Relaxed crystal structures

Ti40Si32B (P2), no spin, relaxed in r2SCAN:
{"group": "P2", "cell": {"a": 9.475, "b": 9.471, "c": 12.155, "beta": 89.95}, "sites": [["B", "1a", 0, 0.7808, 0], ["Ti", "1a", 0, 0.172, 0], ["Ti", "1c", 0.5, 0.6689, 0], ["Ti", "1b", 0, 0.829, 0.5], ["Ti", "1d", 0.5, 0.3288, 0.5], ["Ti", "2e", 0.8295, 0.5009, 0.249], ["Ti", "2e", 0.3299, 0.0007, 0.2507], ["Ti", "2e", 0.8304, 0.1743, 0.219], ["Ti", "2e", 0.3281, 0.6737, 0.2177], ["Ti", "2e", 0.1718, 0.8253, 0.7173], ["Ti", "2e", 0.6703, 0.3254, 0.7175], ["Ti", "2e", 0.8254, 0.3283, 0.4681], ["Ti", "2e", 0.325, 0.8284, 0.4683], ["Ti", "2e", 0.1903, 0.6643, 0.9696], ["Ti", "2e", 0.6745, 0.1707, 0.9674], ["Ti", "2e", 0.5782, 0.4263, 0.1216], ["Ti", "2e", 0.0808, 0.933, 0.1229], ["Ti", "2e", 0.4236, 0.5719, 0.6206], ["Ti", "2e", 0.923, 0.0729, 0.6213], ["Ti", "2e", 0.5727, 0.0767, 0.3718], ["Ti", "2e", 0.0727, 0.5782, 0.3703], ["Ti", "2e", 0.425, 0.9218, 0.8709], ["Ti", "2e", 0.9258, 0.424, 0.8704], ["Si", "2e", 0.8713, 0.1759, 0.8118], ["Si", "2e", 0.3764, 0.6718, 0.81], ["Si", "2e", 0.1276, 0.8275, 0.3126], ["Si", "2e", 0.6285, 0.3269, 0.3131], ["Si", "2e", 0.8273, 0.3716, 0.0625], ["Si", "2e", 0.3304, 0.8744, 0.0641], ["Si", "2e", 0.1725, 0.6271, 0.5628], ["Si", "2e", 0.6728, 0.1275, 0.5626], ["Si", "2e", 0.6716, 0.4626, 0.9201], ["Si", "2e", 0.1751, 0.9718, 0.9233], ["Si", "2e", 0.3253, 0.5314, 0.4225], ["Si", "2e", 0.826, 0.0316, 0.4226], ["Si", "2e", 0.5329, 0.1731, 0.1725], ["Si", "2e", 0.0292, 0.6763, 0.1672], ["Si", "2e", 0.4687, 0.8258, 0.6711], ["Si", "2e", 0.9679, 0.3268, 0.6715]]}
